Relaxed structures from a DFT study of Sb substituting for Si at the coincidence interface of Si-terminated CoSi2(111) with Si-terminated 3C-SiC(111)

They can include metastable forms and reference structures, such as a clean host or a free molecule. Learned potentials proposed many of the starting structures, and made any amorphous part.

A slab (C52Co36SbSi123, net moment 1 μB), relaxed in r2SCAN with the first 53 atoms held:
212
Lattice="11.2757 0 0 -5.6379 9.765 0 0 0 33.52" pbc="T T F"
Si 0.004 0 13.895
Si 6.061 1.487 14.012
Si 0.769 2.977 14.017
Si 3.901 3.776 14.012
Si 6.963 4.503 14.012
Si -1.332 5.278 14.03
Si 1.738 5.97 14.03
Si -3.438 7.615 14.017
Si -0.395 8.283 14.03
Si 2.681 8.939 14.017
Si 2.999 0.852 14.07
Si 9.044 2.168 14.07
Si 4.882 6.745 14.07
C 9.593 0.386 14.632
C 1.181 1.268 14.632
C -0.994 3.494 14.591
C 2.13 4.197 14.561
C -3.062 5.826 14.561
C 3.115 7.154 14.591
C 6.151 8.112 14.632
C -2.11 8.883 14.591
C 0.944 9.508 14.561
C 4.352 2.074 14.696
C 7.309 2.729 14.696
C 5.264 4.963 14.696
C 0.004 6.51 14.671
Si 5.642 3.255 16.244
Si 0.004 0 16.348
Si -1.45 3.329 16.417
Si 2.08 3.745 16.365
Si -3.429 6.095 16.365
Si 3.485 6.842 16.417
Si -2.024 9.36 16.417
Si 1.361 9.69 16.365
Si 0.004 6.51 16.596
Co 0.56 2.131 16.913
Co 3.724 2.077 16.869
Co 7.621 2.183 16.869
Co 5.58 5.505 16.869
Co -4.067 8.218 16.913
Co 3.518 9.182 16.913
Co -1.726 5.23 17.536
Co 1.977 5.653 17.536
Co -0.24 8.648 17.536
Si 2.005 0.775 17.835
Si 9.608 1.346 17.835
Si 5.312 7.645 17.835
Si 5.624 1.184 17.851
Si 0.259 4.25 17.872
Si 3.857 4.306 17.851
Si 7.444 4.276 17.851
Si -2.081 7.419 17.872
Si 1.834 7.861 17.872
Si 0 -0.001 6.504
Si 3.037 0.752 6.504
Si 6.074 1.502 6.512
Si 9.109 2.252 6.503
Si 0.878 3.01 6.504
Si 3.914 3.759 6.513
Si 6.946 4.509 6.514
Si -1.298 5.26 6.5
Si 1.74 6.007 6.501
Si 4.777 6.758 6.506
Si -3.462 7.508 6.505
Si -0.429 8.264 6.5
Si 2.599 9.009 6.505
C 9.538 0.496 7.092
C 1.301 1.254 7.091
C 4.338 2.002 7.103
C 7.377 2.755 7.103
C -0.861 3.506 7.087
C 2.179 4.26 7.102
C 5.214 5.01 7.108
C -3.026 5.757 7.105
C 0.006 6.51 7.09
C 3.041 7.257 7.092
C 6.081 8.011 7.093
C -2.161 8.764 7.091
C 0.868 9.514 7.103
Si 9.538 0.494 8.994
Si 1.3 1.259 8.994
Si 4.335 2.005 9.007
Si 7.377 2.75 9.007
Si -0.864 3.506 8.991
Si 2.174 4.265 9.006
Si 5.214 5.011 9.01
Si -3.023 5.756 9.007
Si 0.005 6.51 8.994
Si 3.04 7.258 8.995
Si 6.084 8.012 8.995
Si -2.161 8.765 8.994
Si 0.865 9.511 9.006
C 4.766 0.251 9.623
C 7.804 0.992 9.617
C -0.443 1.754 9.595
C 2.599 2.514 9.616
C 5.641 3.255 9.615
C 8.682 3.998 9.622
C 0.434 4.76 9.608
C 3.479 5.516 9.624
C 6.522 6.261 9.618
C -1.725 7.013 9.61
C 1.305 7.757 9.61
C 4.345 8.502 9.597
C -3.891 9.274 9.596
Si 4.756 0.255 11.525
Si 7.801 0.972 11.515
Si -0.453 1.754 11.487
Si 2.584 2.526 11.515
Si 5.642 3.255 11.508
Si 8.683 3.988 11.525
Si 0.426 4.761 11.507
Si 3.487 5.523 11.525
Si 6.54 6.268 11.516
Si -1.722 7.02 11.508
Si 1.308 7.75 11.508
Si 4.352 8.493 11.488
Si -3.887 9.284 11.487
C 0.004 0 12.04
C 3.018 0.794 12.146
C 6.059 1.499 12.123
C 9.085 2.214 12.145
C 0.829 3.007 12.113
C 3.913 3.772 12.123
C 6.954 4.494 12.123
C -1.302 5.266 12.13
C 1.734 6.001 12.13
C 4.822 6.758 12.146
C -3.442 7.547 12.114
C -0.42 8.263 12.131
C 2.625 8.977 12.113
Si 0.162 2.14 19.317
Si 3.758 2.136 19.3
Si 7.55 2.18 19.301
Si 5.616 5.444 19.303
Si -3.858 8.556 19.316
Si 3.705 8.83 19.316
Si 1.874 5.361 19.684
Si -1.927 5.464 19.684
Si 0.06 8.7 19.685
Co 1.946 0.959 20.087
Co 5.681 1.133 20.12
Co 9.475 1.197 20.087
Co 3.788 4.276 20.127
Co 7.452 4.348 20.129
Co 5.502 7.604 20.082
Co -0.04 4.296 20.151
Co 1.939 7.58 20.152
Co -1.894 7.655 20.156
Si 7.591 0.063 20.945
Si 1.9 3.159 20.939
Si 7.428 6.541 20.936
Si -5.634 9.764 20.912
Si 3.814 0.043 21.005
Si 5.641 3.249 20.983
Si 9.337 3.278 20.997
Si 3.773 6.442 20.993
Si 0.002 6.507 21.006
Si 1.899 1.056 22.447
Si 9.42 1.103 22.448
Si 5.616 7.599 22.439
Si 5.659 1.096 22.464
Si 0 4.325 22.488
Si 3.772 4.318 22.477
Si 7.505 4.338 22.48
Si -1.875 7.608 22.491
Si 1.895 7.595 22.487
Co 7.537 0.006 23.226
Co 1.882 3.232 23.213
Co 7.508 6.523 23.21
Co -5.63 9.761 23.211
Co 3.792 0.01 23.27
Co 5.644 3.245 23.27
Co 9.388 3.262 23.257
Co 0.006 6.508 23.251
Co 3.762 6.49 23.251
Si -0.002 2.167 24.026
Si -1.881 5.435 24.049
Si 1.876 5.408 24.049
Si 5.645 5.427 24.035
Si -3.747 8.686 24.025
Si 3.77 8.669 24.024
Si 3.759 2.17 24.066
Si 7.528 2.166 24.064
Si 0.022 8.673 24.066
Si 1.887 3.246 25.527
Si -3.755 6.51 25.525
Si 0.007 6.508 25.544
Si 3.76 6.504 25.545
Si -5.632 9.762 25.525
Si 1.894 9.759 25.535
Si -1.879 3.254 25.551
Si 5.643 3.255 25.565
Si -1.868 9.759 25.559
Co 0.008 2.174 26.312
Co -1.872 5.423 26.338
Co 1.873 5.405 26.34
Co 5.647 5.423 26.32
Co -3.755 8.678 26.309
Co 3.768 8.679 26.31
Co 3.744 2.181 26.359
Co 7.536 2.17 26.356
Co 0.019 8.658 26.359
Si 1.859 1.069 26.957
Si 9.43 1.072 26.959
Si -0.004 4.333 26.998
Si 3.762 4.366 26.971
Si 7.528 4.362 26.971
Si -1.894 7.582 26.971
Si 1.915 7.568 26.973
Si 5.646 7.593 26.969
Sb 5.638 1.081 27.567

A slab (C52Co36SbSi123, net moment 12.7 μB), relaxed in r2SCAN with the first 53 atoms held:
212
Lattice="11.2757 0 0 -5.6379 9.765 0 0 0 33.52" pbc="T T F"
Si 0.004 0 13.895
Si 6.061 1.487 14.012
Si 0.769 2.977 14.017
Si 3.901 3.776 14.012
Si 6.963 4.503 14.012
Si -1.332 5.278 14.03
Si 1.738 5.97 14.03
Si -3.438 7.615 14.017
Si -0.395 8.283 14.03
Si 2.681 8.939 14.017
Si 2.999 0.852 14.07
Si 9.044 2.168 14.07
Si 4.882 6.745 14.07
C 9.593 0.386 14.632
C 1.181 1.268 14.632
C -0.994 3.494 14.591
C 2.13 4.197 14.561
C -3.062 5.826 14.561
C 3.115 7.154 14.591
C 6.151 8.112 14.632
C -2.11 8.883 14.591
C 0.944 9.508 14.561
C 4.352 2.074 14.696
C 7.309 2.729 14.696
C 5.264 4.963 14.696
C 0.004 6.51 14.671
Si 5.642 3.255 16.244
Si 0.004 0 16.348
Si -1.45 3.329 16.417
Si 2.08 3.745 16.365
Si -3.429 6.095 16.365
Si 3.485 6.842 16.417
Si -2.024 9.36 16.417
Si 1.361 9.69 16.365
Si 0.004 6.51 16.596
Co 0.56 2.131 16.913
Co 3.724 2.077 16.869
Co 7.621 2.183 16.869
Co 5.58 5.505 16.869
Co -4.067 8.218 16.913
Co 3.518 9.182 16.913
Co -1.726 5.23 17.536
Co 1.977 5.653 17.536
Co -0.24 8.648 17.536
Si 2.005 0.775 17.835
Si 9.608 1.346 17.835
Si 5.312 7.645 17.835
Si 5.624 1.184 17.851
Si 0.259 4.25 17.872
Si 3.857 4.306 17.851
Si 7.444 4.276 17.851
Si -2.081 7.419 17.872
Si 1.834 7.861 17.872
Si 0.004 0 6.501
Si 3.04 0.754 6.501
Si 6.074 1.503 6.509
Si 9.109 2.253 6.501
Si 0.873 3.01 6.5
Si 3.908 3.757 6.509
Si 6.944 4.505 6.509
Si -1.298 5.259 6.496
Si 1.738 6.008 6.496
Si 4.776 6.759 6.501
Si -3.462 7.508 6.5
Si -0.429 8.263 6.496
Si 2.601 9.013 6.5
C 9.542 0.498 7.093
C 1.304 1.256 7.093
C 4.339 2.004 7.105
C 7.377 2.753 7.105
C -0.865 3.507 7.09
C 2.173 4.26 7.102
C 5.21 5.009 7.105
C -3.029 5.756 7.102
C 0.004 6.51 7.09
C 3.039 7.26 7.09
C 6.079 8.011 7.093
C -2.163 8.764 7.091
C 0.868 9.514 7.102
Si 9.54 0.494 8.995
Si 1.302 1.26 8.995
Si 4.335 2.006 9.009
Si 7.377 2.749 9.009
Si -0.866 3.507 8.993
Si 2.172 4.265 9.006
Si 5.213 5.011 9.009
Si -3.024 5.756 9.006
Si 0.004 6.51 8.994
Si 3.039 7.259 8.993
Si 6.083 8.011 8.995
Si -2.162 8.764 8.993
Si 0.864 9.51 9.006
C 4.766 0.251 9.622
C 7.804 0.991 9.616
C -0.442 1.755 9.595
C 2.599 2.515 9.616
C 5.642 3.255 9.615
C 8.681 3.999 9.622
C 0.433 4.761 9.608
C 3.478 5.516 9.622
C 6.522 6.26 9.616
C -1.726 7.013 9.609
C 1.304 7.757 9.608
C 4.344 8.502 9.596
C -3.891 9.274 9.595
Si 4.756 0.255 11.525
Si 7.801 0.972 11.515
Si -0.453 1.754 11.487
Si 2.584 2.527 11.515
Si 5.642 3.255 11.508
Si 8.683 3.988 11.525
Si 0.425 4.761 11.507
Si 3.486 5.523 11.525
Si 6.54 6.268 11.515
Si -1.722 7.02 11.507
Si 1.308 7.75 11.507
Si 4.352 8.493 11.487
Si -3.887 9.284 11.487
C 0.004 0 12.04
C 3.018 0.794 12.145
C 6.059 1.499 12.122
C 9.085 2.214 12.144
C 0.829 3.007 12.112
C 3.913 3.772 12.122
C 6.954 4.494 12.122
C -1.302 5.266 12.13
C 1.734 6.001 12.13
C 4.822 6.758 12.145
C -3.442 7.547 12.112
C -0.421 8.263 12.13
C 2.625 8.976 12.112
Si 0.162 2.139 19.317
Si 3.758 2.136 19.3
Si 7.55 2.18 19.301
Si 5.616 5.444 19.303
Si -3.858 8.556 19.316
Si 3.706 8.83 19.317
Si 1.874 5.36 19.684
Si -1.928 5.463 19.684
Si 0.06 8.7 19.685
Co 1.946 0.959 20.087
Co 5.681 1.132 20.121
Co 9.476 1.197 20.087
Co 3.788 4.276 20.128
Co 7.452 4.347 20.129
Co 5.502 7.604 20.082
Co -0.04 4.295 20.151
Co 1.94 7.579 20.152
Co -1.893 7.655 20.155
Si 7.591 0.062 20.945
Si 1.9 3.159 20.94
Si 7.428 6.541 20.937
Si -5.634 9.764 20.913
Si 3.814 0.043 21.006
Si 5.641 3.248 20.985
Si 9.337 3.277 20.998
Si 3.773 6.442 20.994
Si 0.002 6.507 21.006
Si 1.899 1.055 22.447
Si 9.42 1.102 22.448
Si 5.616 7.598 22.44
Si 5.659 1.095 22.465
Si 0 4.325 22.489
Si 3.772 4.318 22.478
Si 7.505 4.337 22.48
Si -1.876 7.607 22.491
Si 1.895 7.595 22.488
Co 7.537 0.006 23.226
Co 1.882 3.231 23.214
Co 7.508 6.522 23.211
Co -5.63 9.76 23.212
Co 3.791 0.009 23.271
Co 5.644 3.244 23.271
Co 9.388 3.262 23.258
Co 0.006 6.508 23.252
Co 3.762 6.489 23.252
Si -0.002 2.166 24.028
Si 1.876 5.408 24.05
Si 5.644 5.426 24.037
Si -3.747 8.685 24.026
Si 3.77 8.669 24.025
Si 3.758 2.169 24.067
Si 7.528 2.166 24.065
Si -1.881 5.435 24.05
Si 0.022 8.673 24.067
Si 1.887 3.245 25.528
Si -3.756 6.51 25.526
Si 0.007 6.508 25.545
Si 3.76 6.504 25.546
Si -5.632 9.761 25.527
Si 1.894 9.759 25.536
Si -1.879 3.253 25.552
Si 5.643 3.254 25.567
Si -1.868 9.759 25.56
Co 0.007 2.174 26.314
Co -1.872 5.423 26.34
Co 1.873 5.405 26.341
Co 5.647 5.422 26.322
Co -3.755 8.677 26.311
Co 3.768 8.678 26.312
Co 3.743 2.18 26.361
Co 7.536 2.17 26.358
Co 0.019 8.658 26.36
Si 1.859 1.068 26.96
Si 9.43 1.072 26.961
Si -0.004 4.333 26.999
Si 3.762 4.366 26.973
Si 7.529 4.362 26.972
Si -1.893 7.581 26.972
Si 1.915 7.567 26.974
Si 5.646 7.593 26.971
Sb 5.638 1.08 27.568

A slab (C52Co36SbSi123, net moment 9.7 μB), relaxed in r2SCAN with the first 53 atoms held:
212
Lattice="11.2757 0 0 -5.6379 9.765 0 0 0 33.52" pbc="T T F"
Si 0.004 0 13.895
Si 6.061 1.487 14.012
Si 0.769 2.977 14.017
Si 3.901 3.776 14.012
Si 6.963 4.503 14.012
Si -1.332 5.278 14.03
Si 1.738 5.97 14.03
Si -3.438 7.615 14.017
Si -0.395 8.283 14.03
Si 2.681 8.939 14.017
Si 2.999 0.852 14.07
Si 9.044 2.168 14.07
Si 4.882 6.745 14.07
C 9.593 0.386 14.632
C 1.181 1.268 14.632
C -0.994 3.494 14.591
C 2.13 4.197 14.561
C -3.062 5.826 14.561
C 3.115 7.154 14.591
C 6.151 8.112 14.632
C -2.11 8.883 14.591
C 0.944 9.508 14.561
C 4.352 2.074 14.696
C 7.309 2.729 14.696
C 5.264 4.963 14.696
C 0.004 6.51 14.671
Si 5.642 3.255 16.244
Si 0.004 0 16.348
Si -1.45 3.329 16.417
Si 2.08 3.745 16.365
Si -3.429 6.095 16.365
Si 3.485 6.842 16.417
Si -2.024 9.36 16.417
Si 1.361 9.69 16.365
Si 0.004 6.51 16.596
Co 0.56 2.131 16.913
Co 3.724 2.077 16.869
Co 7.621 2.183 16.869
Co 5.58 5.505 16.869
Co -4.067 8.218 16.913
Co 3.518 9.182 16.913
Co -1.726 5.23 17.536
Co 1.977 5.653 17.536
Co -0.24 8.648 17.536
Si 2.005 0.775 17.835
Si 9.608 1.346 17.835
Si 5.312 7.645 17.835
Si 5.624 1.184 17.851
Si 0.259 4.25 17.872
Si 3.857 4.306 17.851
Si 7.444 4.276 17.851
Si -2.081 7.419 17.872
Si 1.834 7.861 17.872
Sb 4.779 0.262 4.386
Si 3.14 0.724 6.477
Si 5.998 1.431 6.486
Si 9.106 2.246 6.475
Si 0.88 3.01 6.474
Si 3.911 3.74 6.546
Si 6.934 4.503 6.49
Si -1.303 5.265 6.47
Si 1.741 6.017 6.477
Si 4.776 6.759 6.503
Si -3.449 7.519 6.537
Si -0.453 8.365 6.472
Si 2.584 9.019 6.538
Si -5.627 9.758 6.482
C 1.348 1.244 7.017
C 7.344 2.721 7.03
C -0.008 6.554 7.014
C 9.549 0.499 7.084
C -0.865 3.507 7.066
C 2.168 4.265 7.093
C 5.208 5.008 7.105
C -3.032 5.749 7.093
C 3.039 7.261 7.09
C 6.081 8.01 7.093
C 4.334 2.016 7.192
C -2.172 8.753 7.177
C 0.881 9.511 7.189
Si 9.543 0.497 8.989
Si 1.32 1.256 8.963
Si 7.365 2.735 8.976
Si -0.866 3.507 8.97
Si 2.168 4.267 9
Si 5.215 5.01 9.011
Si -3.024 5.752 9
Si -0.002 6.528 8.962
Si 3.037 7.258 8.996
Si 6.083 8.014 8.998
Si -2.168 8.758 9.035
Si 0.872 9.508 9.047
Si 4.333 2.014 9.05
C 7.811 0.996 9.623
C -0.429 1.755 9.57
C 2.591 2.519 9.623
C 5.649 3.259 9.624
C 8.675 3.988 9.597
C 0.427 4.771 9.583
C 3.478 5.514 9.62
C 6.523 6.261 9.615
C -1.725 7.004 9.616
C 1.303 7.748 9.618
C 4.343 8.503 9.594
C -3.898 9.278 9.605
C 4.765 0.251 9.654
Si 4.755 0.255 11.54
Si 7.806 0.977 11.518
Si -0.448 1.755 11.475
Si 2.578 2.528 11.518
Si 5.648 3.257 11.512
Si 8.681 3.983 11.513
Si 0.422 4.765 11.495
Si 3.486 5.521 11.524
Si 6.541 6.269 11.514
Si -1.72 7.014 11.51
Si 1.306 7.743 11.512
Si 4.35 8.494 11.487
Si -3.892 9.289 11.492
C 0 0.003 12.04
C 6.062 1.501 12.128
C 9.09 2.215 12.14
C 0.826 3.012 12.108
C 3.914 3.771 12.122
C 6.957 4.496 12.123
C -1.304 5.261 12.126
C 1.734 5.997 12.13
C 4.822 6.758 12.143
C -3.442 7.548 12.111
C -0.421 8.26 12.136
C 2.623 8.976 12.112
C 3.015 0.796 12.151
Si 0.161 2.14 19.317
Si 3.756 2.134 19.301
Si 7.552 2.177 19.301
Si 5.617 5.442 19.303
Si -3.855 8.553 19.318
Si 3.708 8.827 19.315
Si 1.873 5.354 19.683
Si -1.922 5.451 19.685
Si 0.062 8.686 19.684
Co 1.941 0.959 20.087
Co 5.681 1.122 20.115
Co 9.478 1.194 20.086
Co 3.788 4.274 20.129
Co 7.455 4.344 20.131
Co 1.945 7.569 20.15
Co 5.505 7.6 20.086
Co -0.035 4.289 20.163
Co -1.89 7.64 20.155
Si 7.596 0.056 20.928
Si 1.902 3.154 20.941
Si 7.428 6.536 20.941
Si -5.634 9.758 20.92
Si 3.809 0.032 20.985
Si 5.642 3.242 20.964
Si 9.34 3.272 20.999
Si 3.778 6.44 21
Si 0.006 6.499 21.008
Si 1.888 1.047 22.445
Si 9.427 1.095 22.443
Si 5.615 7.594 22.44
Si 5.655 1.087 22.454
Si -0.001 4.32 22.501
Si 3.768 4.321 22.476
Si 7.507 4.339 22.478
Si -1.883 7.594 22.486
Si 1.901 7.583 22.483
Co 1.89 3.221 23.224
Co 5.643 3.246 23.246
Co 7.505 6.517 23.224
Co -1.859 9.76 23.246
Co 1.909 9.76 23.199
Co 5.643 9.752 23.229
Co 9.379 3.251 23.266
Co 0.006 6.514 23.261
Co 3.763 6.486 23.266
Si -0.003 2.162 24.023
Si 3.77 2.153 24.027
Si 7.516 2.151 24.029
Si -1.879 5.428 24.045
Si 1.874 5.401 24.046
Si 5.644 5.413 24.041
Si -3.744 8.682 24.034
Si 0.023 8.684 24.033
Si 3.763 8.666 24.035
Si 1.922 3.22 25.542
Si 5.642 3.256 25.54
Si -3.756 6.504 25.541
Si -1.874 9.747 25.533
Si 1.895 9.752 25.498
Si 5.638 9.756 25.544
Si 9.359 3.227 25.564
Si 0.005 6.544 25.558
Si 3.755 6.501 25.563
Co 3.814 2.131 26.302
Co 7.465 2.123 26.306
Co 0.006 2.176 26.3
Co -1.869 5.413 26.325
Co 1.866 5.394 26.326
Co 5.644 5.418 26.33
Co -3.758 8.672 26.324
Co 0.019 8.735 26.311
Co 3.756 8.678 26.332
Si 1.857 1.09 26.934
Si 9.43 1.096 26.939
Si 3.736 4.343 26.944
Si 7.546 4.343 26.948
Si -0.005 4.329 26.968
Si 1.885 7.542 26.956
Si -1.873 7.562 26.953
Si 5.639 7.59 26.986
